Relaxed point defects in Ti2V2C3 (C2/m)

Each is one defect in a periodic cell, named by the atoms that it adds and removes. Nearby atoms may have rearranged, and its site needn't be the most stable one. Unless it was free, the lattice is the bulk crystal's, which may come from another functional.

One interstitial C atom (C31Ti20V20), relaxed in r2SCAN with the lattice free:
71
Lattice="-3.8133 -7.5431 -5.0095 3.8133 -7.5431 5.0095 -10.018 0 -0.05" pbc="T T T"
Ti -10.213 -7.564 -4.362
C -11.636 -9.075 -3.757
C -6.635 -7.561 -3.764
C -11.658 -6.05 -3.749
V -7.855 -6.05 -3.265
V -7.817 -9.053 -3.243
V -2.943 -7.466 -3.176
C -4.41 -6.05 -2.513
V -5.876 -7.466 -1.851
V -5.876 -4.633 -1.851
V -11.03 -12.085 -1.837
V -6 -10.563 -1.786
V -11.02 -9.053 -1.833
V -10.983 -6.05 -1.812
V -11.02 -3.047 -1.833
C -7.226 -12.084 -1.295
C -2.222 -10.573 -1.298
C -7.202 -9.075 -1.32
C -2.185 -7.561 -1.262
C -7.18 -6.05 -1.328
C -2.185 -4.539 -1.262
C -7.202 -3.025 -1.32
Ti -8.662 -13.593 -0.693
Ti -3.667 -12.083 -0.679
Ti -8.656 -10.586 -0.67
Ti -8.624 -7.564 -0.715
Ti -8.624 -4.536 -0.715
Ti -8.656 -1.514 -0.67
Ti -3.639 -9.08 -0.639
Ti -3.617 -6.05 -0.638
Ti -3.639 -3.02 -0.639
C -10.031 -12.082 -0.082
C -10.01 -9.069 -0.06
C -9.998 -6.05 -0.061
C -10.01 -3.031 -0.06
C -5.027 -13.593 -0.006
C -5.015 -10.574 -0.008
C -4.993 -7.561 0.015
C -4.993 -4.539 0.015
C -5.014 -1.526 -0.008
Ti -1.389 -13.593 0.621
Ti -6.4 -12.079 0.648
Ti -1.367 -10.563 0.622
Ti -6.368 -9.057 0.603
Ti -6.362 -6.05 0.626
Ti -6.368 -3.042 0.603
Ti -1.367 -1.536 0.622
Ti -1.339 -7.559 0.662
Ti -1.339 -4.54 0.662
C -2.822 -12.082 1.245
C -7.799 -7.558 1.228
C -7.799 -4.541 1.228
C -7.822 -10.568 1.253
C -2.784 -9.07 1.281
C -2.766 -6.05 1.323
C -2.784 -3.03 1.281
V 0.993 -6.05 1.741
V 0.87 -12.176 1.834
V -4.004 -10.59 1.766
V 0.994 -9.08 1.769
V -3.995 -7.558 1.769
V -3.995 -4.542 1.769
V 0.994 -3.02 1.769
V -2.187 -9.08 3.223
V -7.216 -7.558 3.173
V -2.186 -6.05 3.251
C 1.591 -9.07 3.711
C -3.412 -7.558 3.714
C 1.573 -6.05 3.67
Ti 0.146 -7.559 4.331
C -6.218 -7.561 4.927
